Relaxed structures: Cu(111) on ZrO2(101) (tetragonal zirconia structure)

The metal film is strained to fit the substrate, and the learned potential PET-MAD placed it. DFT then relaxed the substrate's upper half and the film's two nearest planes, with the rest of the film rigid.

The substrate's slab alone (24 O and 12 Zr atoms), relaxed in r2SCAN+rVV10:
36
Lattice="0 -7.187 0 6.3211 -3.5935 0 0 0 26.9819" pbc="T T F"
O 5.3 -8.796 5.5
O 5.3 -5.202 5.5
O 1.806 -7.143 5.751
O 1.806 -3.549 5.751
Zr 0.832 -5.314 6.36
Zr 0.832 -1.721 6.36
Zr 4.074 -7.261 6.455
Zr 4.074 -3.667 6.455
O 3.239 -8.99 7.049
O 3.239 -5.397 7.049
O 5.955 -7.078 7.276
O 5.955 -3.484 7.276
O 1.065 -5.293 8.438
O 1.065 -1.7 8.438
O 3.822 -7.187 8.737
O 3.822 -3.594 8.737
Zr 6.129 -7.187 9.327
Zr 2.968 -5.39 9.327
Zr 6.129 -3.594 9.327
Zr 2.968 -1.797 9.327
O 5.237 -8.98 9.935
O 5.237 -5.387 9.935
O 1.702 -7.09 10.213
O 1.702 -3.496 10.213
O 3.123 -8.877 11.379
O 3.123 -5.284 11.379
O 5.86 -7.188 11.605
O 5.86 -3.595 11.605
Zr 5.006 -9.043 12.194
Zr 5.006 -5.45 12.194
Zr 1.926 -7.122 12.296
Zr 1.926 -3.528 12.296
O 0.958 -5.35 12.909
O 0.958 -1.756 12.909
O 3.789 -7.02 13.143
O 3.789 -3.426 13.143

The strained film alone (36 Cu atoms), relaxed in r2SCAN+rVV10:
36
Lattice="0 -7.187 0 6.3211 -3.5935 0 0 0 26.9819" pbc="T T F"
Cu 5.464 -8.467 15.302
Cu 3.357 -7.269 15.302
Cu 1.25 -6.071 15.302
Cu 5.464 -6.071 15.302
Cu 3.357 -4.873 15.302
Cu 1.25 -3.676 15.302
Cu 5.464 -3.676 15.302
Cu 3.357 -2.478 15.302
Cu 1.25 -1.28 15.302
Cu 6.176 -9.663 17.407
Cu 4.069 -8.466 17.407
Cu 1.962 -7.268 17.407
Cu 6.176 -7.268 17.407
Cu 4.069 -6.07 17.407
Cu 1.962 -4.872 17.407
Cu 6.176 -4.872 17.407
Cu 4.069 -3.674 17.407
Cu 1.962 -2.476 17.407
Cu 4.779 -9.662 19.512
Cu 2.672 -8.464 19.512
Cu 0.565 -7.266 19.512
Cu 4.779 -7.266 19.512
Cu 2.672 -6.069 19.512
Cu 0.565 -4.871 19.512
Cu 4.779 -4.871 19.512
Cu 2.672 -3.673 19.512
Cu 0.565 -2.475 19.512
Cu 5.481 -8.464 21.568
Cu 3.374 -7.266 21.568
Cu 1.267 -6.069 21.568
Cu 5.481 -6.069 21.568
Cu 3.374 -4.871 21.568
Cu 1.267 -3.673 21.568
Cu 5.481 -3.673 21.568
Cu 3.374 -2.475 21.568
Cu 1.267 -1.277 21.568
